Relaxed structures from a DFT study of rutile TiO2 with 2 Sc for Ti and 1 O vacancy in 8 formula units; lowest arrangement found, (110) film clamped to the lattice of RuO2

They can include metastable forms, forms that only their symmetry keeps from distorting, and reference structures, such as a clean host or a free molecule. Many lattices were held, and may come from another functional. Learned potentials proposed many of the starting structures, and made any amorphous part.

A crystal, started in the rutile structure (Sc2Ti6O15), relaxed in PBEsol while clamped as a (110) film:
{"group": "Imm2", "cell": {"a": 6.11, "b": 12.383, "c": 6.811}, "sites": [["O", "2a", 0, 0, 0.3236], ["O", "2b", 0, 0.5, 0.3106], ["O", "2b", 0, 0.5, 0.6937], ["O", "4d", 0, 0.2548, 0.2986], ["O", "4d", 0, 0.2554, 0.6745], ["O", "8e", 0.1948, 0.1136, 0.9879], ["O", "8e", 0.2066, 0.3846, 0.0094], ["Sc", "4d", 0, 0.2498, 0.9825], ["Ti", "2a", 0, 0, 0.0596], ["Ti", "2b", 0, 0.5, 0.0464], ["Ti", "4d", 0, 0.1474, 0.4669], ["Ti", "4d", 0, 0.3828, 0.5208]]}

A crystal, started in the rutile structure (Sc2Ti6O15), relaxed in r2SCAN+rVV10 while clamped as a (110) film:
{"group": "Imm2", "cell": {"a": 6.122, "b": 12.432, "c": 6.777}, "sites": [["O", "2a", 0, 0, 0.3227], ["O", "2b", 0, 0.5, 0.3091], ["O", "2b", 0, 0.5, 0.6945], ["O", "4d", 0, 0.2541, 0.2995], ["O", "4d", 0, 0.2563, 0.6752], ["O", "8e", 0.1951, 0.1135, 0.9873], ["O", "8e", 0.207, 0.3845, 0.0103], ["Sc", "4d", 0, 0.2497, 0.9836], ["Ti", "2a", 0, 0, 0.0577], ["Ti", "2b", 0, 0.5, 0.0427], ["Ti", "4d", 0, 0.1469, 0.469], ["Ti", "4d", 0, 0.3829, 0.519]]}

A crystal, started in the rutile structure (Sc2Ti6O15), relaxed in LDA while clamped as a (110) film:
{"group": "Imm2", "cell": {"a": 6.085, "b": 12.316, "c": 6.697}, "sites": [["O", "2a", 0, 0, 0.327], ["O", "2b", 0, 0.5, 0.3095], ["O", "2b", 0, 0.5, 0.6966], ["O", "4d", 0, 0.2553, 0.6754], ["O", "4d", 0, 0.2566, 0.2989], ["O", "8e", 0.1947, 0.1135, 0.989], ["O", "8e", 0.2065, 0.3842, 0.0081], ["Sc", "4d", 0, 0.2496, 0.9838], ["Ti", "2a", 0, 0, 0.06], ["Ti", "2b", 0, 0.5, 0.0391], ["Ti", "4d", 0, 0.1477, 0.468], ["Ti", "4d", 0, 0.383, 0.5184]]}
